Relaxed crystal structures

Ti3Al2Bi (P4/nmm), relaxed in r2SCAN:
{"group": "P4/nmm", "origin": 2, "cell": {"a": 3.965, "c": 15.351}, "sites": [["Ti", "2a", 0.75, 0.25, 0], ["Ti", "4f", 0.75, 0.25, 0.2652], ["Al", "2c", 0.25, 0.25, 0.1323], ["Al", "2c", 0.25, 0.25, 0.8679], ["Bi", "2c", 0.25, 0.25, 0.4102]]}

Ti4Al2Bi (P4/nmm), relaxed in r2SCAN:
{"group": "P4/nmm", "origin": 2, "cell": {"a": 4.036, "c": 15.384}, "sites": [["Ti", "2a", 0.75, 0.25, 0], ["Ti", "4f", 0.75, 0.25, 0.2567], ["Al", "2c", 0.25, 0.25, 0.1291], ["Al", "2c", 0.25, 0.25, 0.8701], ["Bi", "2c", 0.25, 0.25, 0.3969], ["Ti", "2c", 0.25, 0.25, 0.5843]]}

Ti4Al2Bi (P4/nmm), relaxed in PBEsol:
{"group": "P4/nmm", "origin": 2, "cell": {"a": 3.973, "c": 15.405}, "sites": [["Ti", "2a", 0.75, 0.25, 0], ["Ti", "4f", 0.75, 0.25, 0.258], ["Al", "2c", 0.25, 0.25, 0.1293], ["Al", "2c", 0.25, 0.25, 0.8698], ["Bi", "2c", 0.25, 0.25, 0.3956], ["Ti", "2c", 0.25, 0.25, 0.5779]]}

Ti4Al2Te (P4/nmm), relaxed in r2SCAN:
{"group": "P4/nmm", "origin": 2, "cell": {"a": 3.993, "c": 15.215}, "sites": [["Ti", "2a", 0.75, 0.25, 0], ["Ti", "4f", 0.75, 0.25, 0.2644], ["Al", "2c", 0.25, 0.25, 0.1319], ["Al", "2c", 0.25, 0.25, 0.8668], ["Te", "2c", 0.25, 0.25, 0.3977], ["Ti", "2c", 0.25, 0.25, 0.5795]]}

Ti4Al2Sb (P4/nmm), relaxed in r2SCAN:
{"group": "P4/nmm", "origin": 2, "cell": {"a": 3.956, "c": 15.491}, "sites": [["Ti", "2a", 0.75, 0.25, 0], ["Ti", "4f", 0.75, 0.25, 0.2632], ["Al", "2c", 0.25, 0.25, 0.1309], ["Al", "2c", 0.25, 0.25, 0.868], ["Sb", "2c", 0.25, 0.25, 0.3967], ["Ti", "2c", 0.25, 0.25, 0.5747]]}

Ti4Al2Po (P4/nmm), relaxed in r2SCAN:
{"group": "P4/nmm", "origin": 2, "cell": {"a": 4.148, "c": 14.948}, "sites": [["Ti", "2a", 0.75, 0.25, 0], ["Ti", "4f", 0.75, 0.25, 0.2546], ["Al", "2c", 0.25, 0.25, 0.1272], ["Al", "2c", 0.25, 0.25, 0.8714], ["Po", "2c", 0.25, 0.25, 0.4043], ["Ti", "2c", 0.25, 0.25, 0.6119]]}

Ti5Hg2Al4 (I4/mmm), relaxed in r2SCAN:
{"group": "I4/mmm", "cell": {"a": 2.862, "c": 45.59}, "sites": [["Ti", "2a", 0, 0, 0], ["Ti", "4e", 0, 0, 0.0881], ["Ti", "4e", 0, 0, 0.1738], ["Al", "4e", 0, 0, 0.456], ["Al", "4e", 0, 0, 0.3684], ["Hg", "4e", 0, 0, 0.2781]]}

Ti6Al4Bi (P4/nmm), relaxed in r2SCAN:
{"group": "P4/nmm", "origin": 2, "cell": {"a": 4.006, "c": 23.596}, "sites": [["Ti", "2a", 0.75, 0.25, 0], ["Ti", "4f", 0.75, 0.25, 0.1716], ["Ti", "4f", 0.75, 0.25, 0.3402], ["Al", "2c", 0.25, 0.25, 0.0858], ["Al", "2c", 0.25, 0.25, 0.9142], ["Al", "2c", 0.25, 0.25, 0.2564], ["Al", "2c", 0.25, 0.25, 0.7431], ["Bi", "2c", 0.25, 0.25, 0.4315], ["Ti", "2c", 0.25, 0.25, 0.5534]]}

Ti5Al3Bi (I4/mmm), relaxed in r2SCAN:
{"group": "I4/mmm", "cell": {"a": 4.022, "c": 38.919}, "sites": [["Al", "2a", 0, 0, 0], ["Al", "2b", 0, 0, 0.5], ["Ti", "8g", 0, 0.5, 0.0516], ["Al", "4e", 0, 0, 0.1029], ["Al", "4e", 0, 0, 0.3968], ["Ti", "8g", 0, 0.5, 0.1536], ["Bi", "4e", 0, 0, 0.209], ["Ti", "4e", 0, 0, 0.2831]]}

Ti7AlBi2O2 (I4/mmm), relaxed in r2SCAN:
{"group": "I4/mmm", "cell": {"a": 4.209, "c": 22.296}, "sites": [["Ti", "2a", 0, 0, 0], ["Al", "2b", 0, 0, 0.5], ["O", "4e", 0, 0, 0.0933], ["Ti", "8g", 0, 0.5, 0.0835], ["Ti", "4e", 0, 0, 0.1824], ["Bi", "4e", 0, 0, 0.3158]]}

Ti5AlBi (I4/mmm), relaxed in r2SCAN:
{"group": "I4/mmm", "cell": {"a": 4.031, "c": 31.443}, "sites": [["Ti", "4c", 0, 0.5, 0], ["Al", "4e", 0, 0, 0.066], ["Ti", "4e", 0, 0, 0.4346], ["Ti", "8g", 0, 0.5, 0.1288], ["Bi", "4e", 0, 0, 0.1988], ["Ti", "4e", 0, 0, 0.2902]]}

Ti7Al4Bi2 (P21/m), relaxed in r2SCAN:
{"group": "P2_1/m", "cell": {"a": 8.029, "b": 3.993, "c": 15.38, "beta": 91.37}, "sites": [["Ti", "2e", 0.3748, 0.25, 0.0031], ["Ti", "2e", 0.8747, 0.25, -0.0032], ["Ti", "2e", 0.3924, 0.25, 0.258], ["Ti", "2e", 0.8854, 0.25, 0.2646], ["Ti", "2e", 0.3605, 0.25, 0.737], ["Ti", "2e", 0.8688, 0.25, 0.7407], ["Al", "2e", 0.1287, 0.25, 0.1307], ["Al", "2e", 0.6339, 0.25, 0.1295], ["Al", "2e", 0.1216, 0.25, 0.8701], ["Al", "2e", 0.6176, 0.25, 0.8683], ["Bi", "2e", 0.1625, 0.25, 0.4007], ["Bi", "2e", 0.6319, 0.25, 0.4063], ["Ti", "2e", 0.1003, 0.25, 0.5834]]}

Ti4Al2Bi (P4/mmm), relaxed in r2SCAN:
{"group": "P4/mmm", "cell": {"a": 4.034, "c": 30.853}, "sites": [["Ti", "2f", 0, 0.5, 0], ["Al", "2g", 0, 0, 0.065], ["Al", "2h", 0.5, 0.5, 0.065], ["Ti", "4i", 0, 0.5, 0.13], ["Al", "2g", 0, 0, 0.1945], ["Al", "2h", 0.5, 0.5, 0.1949], ["Ti", "4i", 0, 0.5, 0.2583], ["Bi", "2g", 0, 0, 0.3284], ["Ti", "2h", 0.5, 0.5, 0.3369], ["Ti", "2g", 0, 0, 0.4226], ["Bi", "2h", 0.5, 0.5, 0.4302], ["Ti", "2e", 0, 0.5, 0.5]]}

Ti4Al2Bi (Fmmm), relaxed in r2SCAN:
{"group": "Fmmm", "cell": {"a": 14.704, "b": 14.878, "c": 4.933}, "sites": [["Ti", "16o", 0.0981, 0.1919, 0], ["Ti", "16o", 0.3132, 0.1016, 0], ["Al", "8f", 0.25, 0.25, 0.25], ["Al", "8h", 0, 0.3518, 0], ["Bi", "8g", 0.1314, 0, 0]]}

Ti4Al2Bi (I4/mmm), relaxed in r2SCAN:
{"group": "I4/mmm", "cell": {"a": 4.034, "c": 30.783}, "sites": [["Ti", "4c", 0, 0.5, 0], ["Al", "4e", 0, 0, 0.0645], ["Al", "4e", 0, 0, 0.435], ["Ti", "8g", 0, 0.5, 0.1284], ["Bi", "4e", 0, 0, 0.1984], ["Ti", "4e", 0, 0, 0.292]]}
